Trigonal RaSrSe2 from first principles

The starting structure is a guess, made by putting other elements into another crystal's structure, with its cell estimated from like compounds, by learned potentials and a fit to DFT's volumes.

Structure relaxed by HSE06 in our DFT code. Relaxed separately: r2SCAN (our DFT code), r2SCAN+SOC (our DFT code) and the machine-learned potential PET-MAD-S 1.6.

Computing times, on virtual CPUs of a shared AMD EPYC server
Method | k-points | One run
HSE06 (our DFT code) | 8×8×8 | 44 s on 12 CPUs
r2SCAN (our DFT code) | 8×8×8 | 55 s on 1 CPU
r2SCAN+SOC (our DFT code) | 8×8×8 | 60 s on 2 CPUs
DD-r2SCANH (VASP) | 4×4×4 | not given
PET-MAD-S 1.6 | n/a | under 1 s on 1 CPU
One run is the wall time to compute the 4-atom cell from scratch, at fixed geometry with those k-points, plus any analysis of its bands, orbitals and charges, which differs between methods. One run of DD-r2SCANH (VASP) leaves out the run for its permittivity.

Trigonal, R-3m (No. 166, hexagonal axes), with a = 4.624 Å, c = 22.773 Å
Se 6c (0, 0, 0.2434)
Sr 3b (0, 0, 1/2)
Ra 3a (0, 0, 0)

Ra has 6 Se at 3.37 Å; Sr has 6 Se at 3.19 Å.

Band gap (eV): HSE06 gives 2.98, r2SCAN gives 2.55, r2SCAN+SOC gives 2.42
Formation energy (eV/atom): HSE06 gives −2.174, r2SCAN gives −2.289, r2SCAN+SOC gives −2.289, PET-MAD-S 1.6 gives −2.276
Volume per atom (Å³): HSE06 gives 35.14, r2SCAN gives 35.31, r2SCAN+SOC gives 35.25, PET-MAD-S 1.6 gives 35.25
Bulk modulus (GPa): PET-MAD-S 1.6 gives 38
Harmonic-mean electron mass (m_e): r2SCAN gives 0.419, r2SCAN+SOC gives 0.418
Harmonic-mean hole mass (m_e): r2SCAN gives 0.50, r2SCAN+SOC gives 0.47
Shear modulus (GPa): PET-MAD-S 1.6 gives 25
Debye temperature from elasticity (K): PET-MAD-S 1.6 gives 212
Highest TO phonon at Γ (cm⁻¹): HSE06 gives 140, r2SCAN gives 141, PET-MAD-S 1.6 gives 149

In HSE06 the gap is indirect. In VASP, PBEsol gives a harmonic-mean hole mass of 0.42 m_e (while in our DFT code it gives 0.50 m_e).

At 0 K, HSE06 finds no imaginary vibration at the zone centre.